Relaxed point defects in NbGa3 (I4/mmm)

Each is one defect in a periodic cell, named by the atoms that it adds and removes. Nearby atoms may have rearranged, and its site needn't be the most stable one. Unless it was free, the lattice is the bulk crystal's, which may come from another functional.

One interstitial N atom (Ga36NNb12), relaxed in r2SCAN with the lattice free:
49
Lattice="0 0 -8.7888 9.4649 1.9117 4.3944 -11.3552 -11.4839 -8.7888" pbc="T T T"
Ga -7.58 -9.565 -15.372
Nb -5.665 -9.598 -13.167
Ga -7.561 -7.706 -13.193
Nb -9.465 -9.589 -13.15
Ga -7.583 -9.581 -10.977
Ga -3.833 -9.511 -10.964
Ga -5.699 -7.658 -10.97
Ga -1.92 -7.665 -10.96
Ga -0.019 -5.751 -10.966
Ga -3.816 -5.734 -10.977
Ga -1.919 -3.84 -10.968
Ga -1.859 -1.923 -8.906
Ga -5.704 -9.582 -8.797
Nb -7.567 -7.666 -8.763
Nb -3.832 -7.65 -8.763
Ga -1.924 -5.794 -8.798
Nb -0.013 -3.987 -8.801
Nb 3.731 -3.806 -8.772
Ga -1.914 -9.538 -8.731
N -0.022 -1.916 -8.143
Ga -3.811 -9.566 -6.574
Ga -5.7 -7.658 -6.582
Ga -1.915 -7.653 -6.571
Ga -3.819 -5.75 -6.583
Ga -0.015 -5.739 -6.565
Ga -1.946 -3.898 -6.571
Ga 1.899 -3.893 -6.57
Ga 3.73 -1.92 -6.606
Ga 1.902 0.066 -6.571
Ga -0.022 -1.916 -6.276
Nb -1.921 -9.417 -4.407
Ga -3.838 -7.61 -4.404
Ga -0.01 -7.61 -4.404
Nb -1.934 -5.727 -4.361
Ga 3.77 -3.822 -4.402
Nb 1.883 -1.916 -4.412
Nb 5.682 -1.907 -4.388
Ga 3.785 -0.004 -4.414
Ga -0.02 -3.866 -4.336
Ga -0.022 -1.916 -2.273
Ga 1.877 -3.838 -2.179
Ga 3.783 -1.91 -2.217
Ga 1.875 0.008 -2.179
Ga 5.691 0 -2.212
Ga 1.815 -1.909 -0.117
Ga 5.636 -1.916 -0.02
Nb 3.739 -0.013 0.007
Nb 7.538 -0.004 -0.017
Ga 5.638 -0.01 2.177
